Relaxed point defects in PoNa2O4 (Pbcn)

Each is one defect in a periodic cell, named by the atoms that it adds and removes. Nearby atoms may have rearranged, and its site needn't be the most stable one. Unless it was free, the lattice is the bulk crystal's, which may come from another functional.

One interstitial Cu atom (CuNa16O32Po8, net moment 1 μB), relaxed in r2SCAN with the lattice free:
57
Lattice="-5.5039 -0.0099 -5.3605 5.9505 -0.2079 -5.8196 -0.4502 -12.0648 16.5269" pbc="T T T"
O 1.29 -1.009 -8.78
Po 0.107 -1.037 -7
O 1.109 -2.52 -6.167
O 4.724 -0.64 -5.48
O -0.971 -0.548 -5.247
Na 2.852 -1.83 -4.525
Na -2.864 -1.512 -4.359
Na -0.092 -2.758 -4.028
O 1.631 -4.201 -3.685
O 1.067 -0.905 -3.167
O 4.265 -2.156 -2.502
O -1.484 -2.023 -2.275
Na 2.612 -3.452 -1.677
Na -3.151 -3.4 -1.524
Po -0.121 -0.931 -1.389
O 1.816 -5.882 -0.876
Na -0.202 -4.611 -0.862
O 0.877 -2.42 -0.563
Na 0.464 -7.906 0.34
O -1.542 -6.559 0.413
O -1.987 -3.683 0.46
O 3.528 -3.636 0.491
Po 2.707 -5.322 1.168
Po -2.958 -5.151 1.33
Na -0.282 -2.738 1.55
O 0.897 -4.619 1.97
O -3.698 -6.895 2.305
O 1.537 -7.254 2.438
Cu -0.058 -6.183 2.67
O -1.726 -5.198 3.094
O -1.101 -7.775 3.229
O 3.598 -5.398 3.204
Na 0.3 -9.494 3.746
Po 2.874 -7.143 4.035
Po -2.717 -6.942 4.148
O -3.6 -8.548 4.873
O 1.976 -8.627 4.971
O 1.445 -5.754 5.045
Na -0.505 -4.375 5.021
O -1.616 -6.478 5.762
O -0.918 -9.872 5.888
Na 0.213 -7.765 6.273
Po 0.089 -11.349 6.726
Na 3.149 -8.927 6.881
Na -2.635 -8.832 7.02
O 1.425 -10.228 7.623
O -4.25 -10.158 7.828
O -1.095 -11.391 8.506
O -1.696 -8.065 9.019
Na 0.035 -9.498 9.364
Na 2.846 -10.744 9.681
Na -2.87 -10.459 9.878
O 0.965 -11.731 10.576
O -4.744 -11.65 10.829
O -1.104 -9.763 11.504
Po -0.111 -11.255 12.332
O -1.293 -11.256 14.115
